Relaxed structures from a DFT study of interstitial C near the interface of SiO2 on 4H-SiC(1-100)

They can include metastable forms and reference structures, such as a clean host or a free molecule. Learned potentials proposed many of the starting structures, and made any amorphous part.

A periodic cell (C81H4O69Si112, charge +1, net moment 1 μB), relaxed in r2SCAN:
266
Lattice="12.3112 0 0 0 10.0772 0 -0.1149 0.7693 25.09" pbc="T T T"
C 4.609 7.203 0.145
Si 7.629 5.176 0.191
Si 4.534 5.29 0.17
C 7.764 7.081 0.195
C 1.493 7.191 0.232
H 3.038 10.045 0.167
Si 1.485 5.301 0.306
Si 10.754 5.155 0.352
C 10.746 7.047 0.372
Si 6.165 7.786 1.043
Si 6.098 2.705 1.134
Si 3.032 2.796 1.122
C 6.078 4.59 1.055
C 9.157 4.554 1.133
Si 3.059 7.777 1.118
Si 9.187 2.71 1.224
Si 12.299 2.663 1.154
C -0.005 4.549 1.174
C 3.039 4.689 1.182
Si 9.215 7.773 1.19
Si 12.285 7.773 1.177
C 3.046 9.645 1.191
C 6.169 9.669 1.153
C 9.194 9.668 1.173
C 12.237 9.651 1.188
Si 1.501 0.21 2.033
Si 4.595 0.219 2.014
C 1.531 2.103 2.031
C 4.555 2.117 2.007
Si 7.666 0.205 2.082
Si 10.724 0.201 2.087
C 7.635 2.101 2.069
C 10.745 2.095 2.071
C 6.147 7.134 2.848
Si 6.11 5.235 2.873
Si 9.18 5.229 2.914
Si 12.284 5.218 2.945
Si 3.046 5.269 2.942
C 9.204 7.126 2.943
C 12.285 7.119 2.94
C 3.054 7.157 2.912
Si 1.513 2.726 3.813
Si 4.571 2.729 3.797
Si 7.65 2.724 3.827
Si 10.741 2.722 3.831
C 1.512 4.615 3.842
C 4.585 4.62 3.808
C 7.642 4.612 3.804
C 10.727 4.609 3.817
Si 1.513 7.767 3.814
Si 4.602 7.772 3.773
Si 7.66 7.754 3.804
Si 10.743 7.75 3.825
C 7.666 9.642 3.843
C 10.733 9.639 3.848
C 1.499 9.655 3.817
C 4.594 9.66 3.801
Si 3.046 0.206 4.689
Si 6.122 0.208 4.701
Si 9.201 0.201 4.727
Si 12.276 0.205 4.71
C 3.043 2.103 4.704
C 6.11 2.102 4.697
C 9.198 2.099 4.721
C 12.281 2.102 4.711
Si 1.502 5.249 5.611
Si 7.652 5.247 5.584
Si 10.729 5.246 5.592
Si 4.585 5.25 5.581
C 1.506 7.144 5.603
C 4.593 7.147 5.569
C 7.659 7.139 5.588
C 10.734 7.136 5.601
Si 3.038 2.731 6.472
Si 6.118 2.728 6.463
Si 9.202 2.726 6.492
Si 12.271 2.73 6.481
C 3.049 4.621 6.502
C 6.113 4.616 6.475
C 9.195 4.616 6.487
C 12.264 4.618 6.497
Si 3.053 7.768 6.469
Si 6.126 7.769 6.467
Si 9.197 7.764 6.483
Si 12.266 7.766 6.481
C 3.041 9.658 6.475
C 6.126 9.656 6.48
C 9.206 9.653 6.504
C 12.271 9.654 6.489
C 4.581 2.107 7.344
Si 4.584 10.288 7.346
C 1.491 2.108 7.365
C 7.656 2.102 7.364
C 10.746 2.11 7.402
Si 1.495 10.292 7.357
Si 7.665 10.285 7.368
Si 10.744 10.288 7.391
Si 6.115 5.252 8.241
C 6.131 7.144 8.249
Si 9.195 5.25 8.264
Si 3.048 5.254 8.282
Si 12.249 5.254 8.27
C 3.05 7.148 8.266
C 9.195 7.143 8.268
C 12.249 7.145 8.265
Si 1.476 2.73 9.131
Si 4.587 2.741 9.094
Si 7.656 2.728 9.129
C 7.643 4.616 9.118
Si 1.482 7.778 9.109
Si 4.609 7.765 9.136
C 1.487 9.667 9.139
C 4.585 9.653 9.12
C 7.673 9.654 9.148
Si 10.745 2.734 9.187
C 1.481 4.617 9.153
C 4.601 4.628 9.193
C 10.72 4.626 9.208
Si 7.662 7.769 9.152
Si 10.715 7.772 9.174
C 10.748 9.66 9.18
C 3.041 2.113 9.944
C 6.1 2.097 9.986
C 9.19 2.097 10.028
Si 3.041 10.293 9.973
Si 6.124 10.285 9.991
C -0.018 2.124 10.127
Si -0.032 10.295 10.083
Si 9.209 10.291 10.05
Si 1.452 5.272 10.902
Si 7.638 5.251 10.866
C 7.662 7.145 10.945
C 1.467 7.16 10.875
C 4.634 7.15 10.949
Si 4.645 5.262 11.001
Si 10.705 5.276 11.005
C 10.69 7.168 10.988
Si 3.022 2.742 11.659
Si 6.076 2.689 11.741
Si 3.035 7.809 11.654
C 3.04 9.64 11.729
Si 9.208 2.693 11.796
C 9.122 4.57 11.778
C 3.026 4.655 11.801
Si 6.163 7.809 11.844
Si 12.251 7.783 11.801
C 6.143 9.678 11.758
C 9.213 9.706 11.848
Si -0.032 2.775 11.946
C 6.201 4.569 11.926
C 12.25 4.669 11.934
Si 9.16 7.83 11.88
C -0.027 9.645 11.892
C 4.509 2.048 12.598
Si 4.58 10.233 12.594
C 1.603 2.073 12.688
C 7.608 2.12 12.651
C 10.725 2.1 12.734
Si 1.556 10.234 12.697
Si 7.646 10.329 12.69
Si 10.754 10.302 12.804
O 8.754 4.943 13.166
O 2.977 7.211 13.172
O 12.203 7.107 13.305
Si 2.799 5.633 13.371
O 6.364 7.485 13.479
O 8.957 7.565 13.513
Si 7.235 4.451 13.59
Si 0.006 5.512 13.625
H 10.645 2.487 13.76
O 7.343 2.829 13.916
O 2.142 2.509 14.024
H 4.574 9.774 14.002
Si 3.771 2.405 14.197
O 1.508 5.265 14.23
O 1.79 9.728 14.227
O 7.586 9.712 14.203
C 4.312 5.124 14.274
Si 7.645 8.081 14.358
O 10.837 9.83 14.371
O 4.524 3.959 14.549
O 11.343 5.06 14.819
O 6.838 5.094 15
O 4.17 1.815 15.609
O 2.835 7.676 15.745
Si 1.804 8.953 15.657
O 0.271 8.481 15.912
Si 11.216 9.373 15.888
O 7.654 7.786 15.95
Si 11.342 4.625 16.385
O 11.047 3.035 16.454
Si 6.186 5.071 16.492
O 5.063 6.267 16.479
O 9.981 8.621 16.575
O 11.554 0.554 16.826
O 2.321 10.017 16.777
O 5.541 3.645 16.948
Si 4.005 7.438 16.867
Si 4.238 2.703 16.996
O 3.006 3.759 17.081
O 0.487 4.867 17.105
O 10.126 5.387 17.11
O 4.654 8.928 17.141
Si 8.54 8.324 17.25
Si 11.724 1.981 17.486
O 7.397 5.225 17.486
O 0.969 2.366 17.709
Si 1.567 3.868 17.83
Si 3.61 10.05 17.777
O 4.204 1.471 18.042
O 7.811 9.616 17.958
Si 8.85 5.505 18.102
O 3.258 7.005 18.237
O 8.738 7.126 18.362
O 11.062 2.115 18.944
O 8.997 4.342 19.233
O 3.175 9.487 19.226
O 1.836 4.299 19.359
Si 8.055 10.173 19.505
Si 3.352 7.91 19.591
O 9.63 9.756 19.603
O 7.935 1.757 19.799
O 4.855 7.697 20.131
O 11.719 8.102 20.33
Si 8.614 3.206 20.37
Si 11.324 2.108 20.548
O 2.117 7.493 20.511
O 7.038 9.276 20.458
Si 10.707 9.327 20.73
Si 1.232 4.302 20.868
O 0.253 3.024 21.01
O 11.59 10.66 21.031
O 9.953 2.722 21.146
O 0.382 5.679 21.062
Si 0.618 7.285 21.084
Si 6.134 8.03 21.066
O 6.962 6.642 21.247
O 7.823 4.14 21.472
O 2.465 4.139 21.937
O 9.695 8.95 21.924
Si 7.827 5.62 22.18
O 9.261 6.408 22.364
O 5.487 8.333 22.509
O 0.616 7.882 22.572
Si 9.385 7.885 23.066
O 2.934 8.964 23.1
Si 2.755 4.51 23.487
Si 1.403 8.791 23.635
Si 4.475 8.93 23.598
O 7.319 5.459 23.723
O 0.764 10.305 23.675
O 4.971 10.494 23.724
O 4.103 5.424 23.752
O 7.646 0.911 23.851
O 10.494 0.881 23.881
O 1.467 5.423 23.898
O 8.002 8.242 23.889
H 10.698 5.499 24.035
O 10.657 8.137 24.045
Si 6.169 1.127 24.545
Si 11.984 1.045 24.556
Si 9.07 1.22 24.592
O 2.865 3.266 24.568
O 5.955 2.737 24.745
O -0.09 2.665 24.764
O 9.08 2.841 24.812

A periodic cell (C81H4O69Si112, charge +1, net moment 1 μB), relaxed in r2SCAN:
266
Lattice="12.3112 0 0 0 10.0772 0 -0.1149 0.7693 25.09" pbc="T T T"
C 4.618 7.196 0.148
Si 7.632 5.172 0.178
Si 4.542 5.28 0.157
C 7.765 7.077 0.205
C 1.509 7.193 0.248
H 3.055 10.037 0.17
Si 10.765 5.155 0.335
Si 1.496 5.303 0.306
C 10.75 7.046 0.367
C 6.088 4.58 1.042
Si 6.112 2.696 1.128
Si 3.043 2.789 1.109
C 9.168 4.549 1.114
Si 3.075 7.77 1.13
Si 6.174 7.777 1.054
Si 0.002 2.662 1.153
Si 9.202 2.705 1.217
C 0.005 4.547 1.163
C 3.052 4.683 1.171
Si 9.226 7.766 1.196
Si 12.294 7.771 1.177
C 3.062 9.638 1.194
C 12.252 9.65 1.189
C 6.184 9.66 1.154
C 9.21 9.661 1.172
Si 1.518 0.204 2.035
Si 4.611 0.211 2.016
C 1.547 2.096 2.023
C 4.568 2.108 1.997
Si 7.682 0.196 2.082
Si 10.741 0.195 2.09
C 7.651 2.093 2.061
C 10.761 2.09 2.066
Si -0.007 5.21 2.936
Si 6.128 5.223 2.864
Si 9.2 5.219 2.903
Si 3.068 5.257 2.934
C -0.007 7.111 2.937
C 3.076 7.145 2.916
C 6.166 7.123 2.852
C 9.225 7.116 2.946
Si 1.537 2.715 3.807
Si 4.591 2.717 3.789
Si 7.671 2.712 3.82
Si 10.764 2.711 3.826
C 1.535 4.604 3.829
C 4.606 4.607 3.796
C 7.665 4.6 3.79
C 10.75 4.598 3.804
Si 7.683 7.743 3.806
Si 10.768 7.74 3.829
Si 1.535 7.755 3.815
Si 4.624 7.76 3.779
C 1.523 9.643 3.817
C 4.616 9.648 3.801
C 7.688 9.631 3.842
C 10.758 9.629 3.849
Si -0.007 0.192 4.715
Si 3.07 0.192 4.694
Si 6.145 0.194 4.702
Si 9.225 0.188 4.726
C -0.004 2.089 4.704
C 3.067 2.088 4.699
C 6.132 2.087 4.687
C 9.222 2.085 4.71
Si 1.535 5.234 5.6
Si 4.612 5.234 5.57
Si 7.683 5.232 5.57
Si 10.766 5.232 5.579
C 1.538 7.128 5.602
C 4.622 7.131 5.57
C 7.691 7.124 5.586
C 10.772 7.123 5.605
Si -0.002 2.713 6.475
Si 3.069 2.713 6.469
Si 6.145 2.71 6.452
Si 9.236 2.71 6.48
C -0.01 4.603 6.48
C 3.079 4.604 6.489
C 6.143 4.598 6.453
C 9.232 4.599 6.462
Si -0.003 7.751 6.493
Si 3.084 7.75 6.477
Si 6.157 7.752 6.467
Si 9.233 7.75 6.481
C -0.002 9.638 6.495
C 3.073 9.639 6.48
C 6.153 9.639 6.48
C 9.237 9.638 6.501
C 4.613 2.086 7.337
C 7.687 2.083 7.346
C 1.528 2.089 7.367
C 10.782 2.092 7.385
Si 1.535 10.271 7.375
Si 4.614 10.267 7.356
Si 7.694 10.268 7.364
Si 10.779 10.271 7.387
Si 6.147 5.232 8.213
Si 9.248 5.234 8.23
C 6.169 7.124 8.245
Si -0.006 5.233 8.255
Si 3.083 5.231 8.273
C -0.005 7.126 8.283
C 3.09 7.126 8.271
C 9.239 7.127 8.264
Si 1.526 2.707 9.138
Si 4.621 2.711 9.089
Si 7.694 2.705 9.106
C 1.524 4.598 9.148
C 7.689 4.594 9.056
Si 4.647 7.741 9.143
Si 7.704 7.757 9.142
C 4.623 9.625 9.134
C 7.704 9.638 9.146
Si 10.796 2.716 9.166
C 4.64 4.602 9.166
C 10.775 4.608 9.169
Si 1.543 7.754 9.152
Si 10.762 7.755 9.175
C 1.535 9.64 9.163
C 10.79 9.642 9.174
C 3.09 2.063 9.954
C 6.142 2.072 9.972
C 9.235 2.072 9.99
Si 3.09 10.241 10.024
Si 6.157 10.262 10.004
Si 9.247 10.269 10.035
C 0.025 2.106 10.12
Si 0.01 10.278 10.087
Si 7.71 5.253 10.77
Si 1.519 5.248 10.912
C 1.547 7.14 10.938
C 4.688 7.126 10.944
C 7.712 7.139 10.939
Si 4.671 5.238 10.967
Si 10.788 5.261 10.953
C 10.743 7.154 10.989
Si 3.083 2.716 11.66
Si 6.103 2.667 11.722
Si 9.273 2.676 11.739
C 9.204 4.553 11.658
C 3.069 4.606 11.756
C 6.27 4.557 11.804
Si 3.129 7.72 11.786
Si -0.004 7.77 11.817
Si 6.199 7.799 11.84
C 3.105 9.591 11.82
C 6.168 9.68 11.79
C 9.25 9.695 11.837
Si 0.033 2.767 11.94
C -0.012 4.658 11.918
Si 9.208 7.816 11.883
C 0.013 9.637 11.893
C 7.669 2.127 12.613
C 1.667 2.067 12.707
C 4.573 2.12 12.668
C 10.771 2.099 12.703
Si 1.594 10.239 12.713
Si 4.622 10.292 12.691
Si 7.69 10.329 12.684
Si 10.787 10.305 12.778
O 8.862 5.002 13.034
Si 7.347 4.457 13.31
O 3.267 6.962 13.252
O 12.235 7.104 13.32
Si 2.976 5.37 13.453
O 6.399 7.459 13.491
O 8.983 7.577 13.528
Si 0.063 5.502 13.615
H 10.668 2.483 13.727
O 7.448 2.903 13.868
O 2.197 2.512 14.026
H 4.649 9.831 14.098
Si 3.83 2.843 14.215
O 1.548 5.243 14.199
O 7.621 9.724 14.207
O 4.03 4.488 14.324
O 1.72 9.733 14.25
Si 7.67 8.098 14.363
O 10.799 9.865 14.355
O 11.329 5.054 14.773
C 6.926 5.276 14.91
O 4.311 2.34 15.674
O 6.218 4.652 15.67
Si 1.667 9.001 15.68
O 2.74 7.773 15.787
O 0.152 8.486 15.919
Si 11.135 9.419 15.874
O 7.606 7.797 15.962
Si 11.097 4.651 16.323
O 10.848 3.054 16.444
O 9.901 8.668 16.553
O 11.456 0.598 16.82
O 4.957 6.525 16.803
O 2.061 10.083 16.834
O 9.736 5.345 16.88
O 2.635 3.958 16.959
Si 3.804 7.646 16.999
Si 3.884 2.942 17.12
O 0.117 4.985 17.225
Si 5.737 5.21 17.238
Si 8.491 8.358 17.256
O 4.418 9.142 17.276
Si 11.55 2.028 17.489
O 0.765 2.487 17.748
O 5.013 3.911 17.783
Si 1.282 4.02 17.844
O 7.143 5.347 17.899
Si 3.295 10.198 17.883
O 7.75 9.639 17.963
O 3.738 1.658 18.076
Si 8.736 5.543 18.148
O 2.995 7.195 18.321
O 8.745 7.167 18.368
O 10.897 2.116 18.957
O 9.038 4.359 19.22
O 1.692 4.421 19.352
O 2.938 9.625 19.356
Si 8.005 10.204 19.507
O 9.572 9.761 19.61
Si 3.199 8.049 19.693
O 7.897 1.793 19.787
O 4.748 7.826 20.112
Si 8.582 3.236 20.365
O 11.652 8.119 20.391
Si 11.247 2.131 20.55
O 6.977 9.317 20.455
O 2.051 7.528 20.661
Si 10.644 9.357 20.753
Si 1.15 4.344 20.886
O 0.185 3.05 20.978
Si 6.061 8.074 21.045
O 11.534 10.688 21.029
O 0.292 5.704 21.144
O 9.891 2.749 21.186
O 6.876 6.668 21.193
Si 0.534 7.307 21.174
O 7.762 4.196 21.418
O 2.41 4.152 21.921
O 9.625 9.016 21.951
Si 7.764 5.669 22.144
O 9.196 6.465 22.312
O 5.454 8.331 22.507
O 0.536 7.908 22.656
Si 9.33 7.917 23.066
O 2.925 8.959 23.108
Si 2.744 4.515 23.472
Si 4.464 8.931 23.613
O 4.101 5.422 23.732
O 7.295 5.488 23.697
Si 1.401 8.805 23.666
O 0.787 10.327 23.688
O 4.976 10.491 23.729
O 7.659 0.906 23.849
O 10.51 0.884 23.882
O 1.469 5.441 23.891
O 7.95 8.252 23.895
H 10.705 5.517 24.01
O 10.601 8.15 24.045
Si 6.182 1.118 24.547
O 2.863 3.27 24.549
Si 11.996 1.055 24.563
Si 9.083 1.214 24.592
O 5.969 2.728 24.739
O -0.08 2.673 24.76
O 9.091 2.837 24.805

A periodic cell (C81H4O69Si112, charge +2), relaxed in r2SCAN:
266
Lattice="12.3112 0 0 0 10.0772 0 -0.1149 0.7693 25.09" pbc="T T T"
C 4.607 7.207 0.149
Si 7.625 5.18 0.184
Si 4.531 5.294 0.167
C 7.763 7.085 0.198
C 1.491 7.197 0.231
H 3.036 10.049 0.173
Si 10.751 5.158 0.344
Si 1.482 5.307 0.305
C 10.745 7.05 0.369
Si 6.164 7.79 1.041
Si 6.097 2.71 1.135
Si 3.029 2.8 1.123
C 6.077 4.593 1.055
C 9.154 4.558 1.131
Si 3.057 7.78 1.116
Si 9.186 2.714 1.226
Si 12.296 2.668 1.158
C 12.301 4.552 1.173
C 3.037 4.693 1.184
Si 9.215 7.776 1.188
Si 12.283 7.777 1.174
C 3.044 9.648 1.197
C 6.168 9.673 1.158
C 9.193 9.671 1.178
C 12.235 9.655 1.193
Si 1.499 0.212 2.034
Si 4.595 0.222 2.014
C 1.529 2.104 2.037
C 4.554 2.12 2.011
Si 7.665 0.208 2.082
Si 10.723 0.203 2.09
C 7.634 2.104 2.074
C 10.743 2.098 2.079
Si 6.109 5.237 2.866
Si 9.179 5.231 2.908
Si 12.278 5.22 2.938
Si 3.043 5.271 2.938
C 6.147 7.136 2.851
C 9.205 7.128 2.947
C 12.283 7.12 2.942
C 3.051 7.158 2.916
Si 1.511 2.725 3.813
Si 4.571 2.73 3.796
Si 7.649 2.726 3.827
Si 10.739 2.722 3.835
C 1.505 4.615 3.836
C 4.584 4.62 3.806
C 7.642 4.614 3.804
C 10.723 4.61 3.82
Si 1.51 7.768 3.811
Si 4.601 7.774 3.769
Si 7.662 7.757 3.799
Si 10.744 7.752 3.827
C 7.666 9.644 3.849
C 1.498 9.655 3.824
C 4.594 9.661 3.806
C 10.733 9.64 3.858
Si 3.046 0.205 4.69
Si 6.122 0.209 4.7
Si 9.2 0.202 4.73
Si 12.277 0.204 4.716
C 3.045 2.1 4.71
C 6.111 2.103 4.705
C 9.194 2.099 4.733
C 12.279 2.101 4.719
Si 1.488 5.247 5.593
Si 7.653 5.249 5.573
Si 10.729 5.246 5.588
Si 4.581 5.251 5.568
C 1.502 7.142 5.606
C 4.591 7.146 5.572
C 7.662 7.14 5.59
C 10.737 7.136 5.613
Si 3.037 2.725 6.471
Si 6.119 2.728 6.464
Si 9.201 2.723 6.499
Si 12.271 2.725 6.483
C 3.033 4.615 6.471
C 6.117 4.615 6.469
C 9.191 4.613 6.491
C 12.256 4.615 6.5
Si 3.048 7.769 6.464
Si 6.127 7.771 6.455
Si 9.199 7.767 6.48
Si 12.272 7.763 6.494
C 12.275 9.65 6.505
C 3.043 9.656 6.484
C 6.126 9.657 6.488
C 9.204 9.654 6.516
Si 4.585 10.288 7.348
C 1.493 2.1 7.372
C 4.591 2.103 7.358
C 7.65 2.106 7.391
C 10.744 2.105 7.412
Si 1.501 10.282 7.372
Si 7.662 10.287 7.373
Si 10.746 10.282 7.396
Si 3.004 5.25 8.22
Si 6.108 5.262 8.212
C 6.132 7.147 8.246
Si 12.245 5.245 8.273
Si 9.211 5.254 8.25
C 3.046 7.145 8.266
C 9.197 7.143 8.276
C 12.26 7.136 8.292
Si 1.477 2.716 9.132
Si 4.576 2.724 9.105
C 4.56 4.616 9.092
C 7.643 4.617 9.129
Si 4.606 7.783 9.113
Si 7.66 7.78 9.135
C 4.593 9.661 9.133
Si 7.668 2.721 9.154
Si 10.752 2.722 9.19
C 1.469 4.609 9.15
C 10.708 4.617 9.226
Si 1.497 7.765 9.15
Si 10.724 7.763 9.185
C 1.497 9.65 9.165
C 7.668 9.661 9.168
C 10.752 9.65 9.189
C 3.045 2.071 9.946
C 9.194 2.083 10.045
Si 3.048 10.251 10.016
Si 6.121 10.271 10.023
C -0.018 2.112 10.128
C 6.116 2.125 10.068
Si -0.026 10.283 10.093
Si 9.219 10.273 10.058
Si 4.418 5.326 10.773
Si 7.761 5.33 10.805
Si 1.436 5.251 10.914
C 1.497 7.139 10.939
C 4.626 7.167 10.909
C 7.669 7.164 10.948
Si 10.724 5.257 11.029
C 10.701 7.146 11.003
Si 3.019 2.711 11.639
C 3.004 4.608 11.74
C 5.997 4.78 11.652
Si 9.228 2.653 11.804
C 9.096 4.534 11.848
Si 3.07 7.733 11.779
Si -0.043 7.77 11.83
C 3.06 9.594 11.805
C 6.126 9.679 11.805
Si 6.066 2.475 11.885
Si -0.019 2.758 11.943
Si 6.151 7.797 11.867
Si 9.193 7.813 11.902
C -0.019 9.633 11.893
C 9.235 9.675 11.856
C 12.247 4.651 11.952
C 1.606 2.066 12.688
C 4.477 2.077 12.675
C 10.738 2.084 12.737
Si 1.556 10.23 12.719
Si 4.558 10.243 12.713
Si 7.681 10.246 12.709
C 7.68 2.051 12.758
C 6.308 4.383 12.8
Si 10.778 10.286 12.815
O 3.289 6.957 13.223
O 8.828 4.828 13.272
O 12.219 7.104 13.328
Si 2.986 5.374 13.456
O 6.384 7.423 13.483
O 8.965 7.493 13.513
Si 0.065 5.51 13.652
H 10.671 2.462 13.767
O 2.098 2.55 13.995
Si 7.597 4.145 14.109
H 4.61 9.784 14.113
O 7.707 2.526 14.157
Si 3.727 2.801 14.205
O 1.565 5.263 14.197
O 7.613 9.643 14.216
O 1.746 9.7 14.23
O 4.033 4.434 14.294
Si 7.663 8.014 14.387
O 10.846 9.824 14.373
O 11.366 5.061 14.82
O 7.075 4.901 15.373
O 4.234 2.141 15.55
O 2.822 7.713 15.74
Si 1.779 8.966 15.679
O 0.253 8.482 15.944
Si 11.216 9.391 15.904
O 7.682 7.732 15.976
Si 11.244 4.64 16.391
O 5.109 6.379 16.411
O 10.98 3.043 16.455
O 9.967 8.649 16.557
Si 6.136 5.158 16.708
O 11.545 0.581 16.821
Si 4.016 7.502 16.84
O 2.285 10.074 16.752
Si 4.144 2.849 17.017
O 9.919 5.346 16.99
O 2.896 3.88 17.079
O 4.629 9.012 17.103
O 5.443 3.778 17.154
O 0.338 4.926 17.185
Si 8.559 8.33 17.277
Si 11.684 2.008 17.494
O 0.92 2.426 17.702
O 7.227 5.413 17.823
Si 3.572 10.113 17.754
Si 1.474 3.942 17.853
O 4.104 1.555 17.983
O 7.802 9.614 17.96
Si 8.8 5.542 18.165
O 3.299 7.044 18.217
O 8.844 7.169 18.402
O 11.035 2.123 18.957
O 9.041 4.343 19.238
O 3.161 9.527 19.201
O 1.783 4.343 19.378
Si 8.046 10.191 19.507
Si 3.346 7.951 19.574
O 9.622 9.78 19.604
O 7.923 1.776 19.787
O 4.837 7.747 20.146
O 11.704 8.116 20.326
Si 8.609 3.214 20.373
O 2.095 7.516 20.47
O 7.033 9.299 20.463
Si 11.306 2.116 20.563
Si 10.697 9.341 20.731
Si 1.2 4.323 20.892
O 0.224 3.044 21.028
O 11.584 10.669 21.039
O 0.364 5.704 21.096
Si 0.61 7.308 21.075
Si 6.128 8.053 21.07
O 9.93 2.714 21.168
O 6.955 6.663 21.24
O 7.809 4.16 21.458
O 2.448 4.142 21.942
O 9.684 8.963 21.925
Si 7.815 5.636 22.172
O 9.252 6.417 22.366
O 5.5 8.343 22.525
O 0.619 7.91 22.563
Si 9.382 7.893 23.064
O 2.938 8.97 23.102
Si 2.749 4.512 23.487
Si 1.406 8.804 23.631
Si 4.476 8.938 23.6
O 7.309 5.469 23.718
O 0.773 10.319 23.686
O 4.965 10.504 23.734
O 4.098 5.426 23.754
O 7.645 0.915 23.856
O 10.495 0.883 23.887
O 1.462 5.427 23.902
O 8.004 8.254 23.898
H 10.694 5.499 24.029
O 10.657 8.141 24.043
Si 6.169 1.133 24.546
Si 11.984 1.052 24.559
Si 9.07 1.222 24.593
O 2.861 3.269 24.572
O -0.094 2.671 24.771
O 5.956 2.742 24.75
O 9.08 2.844 24.817
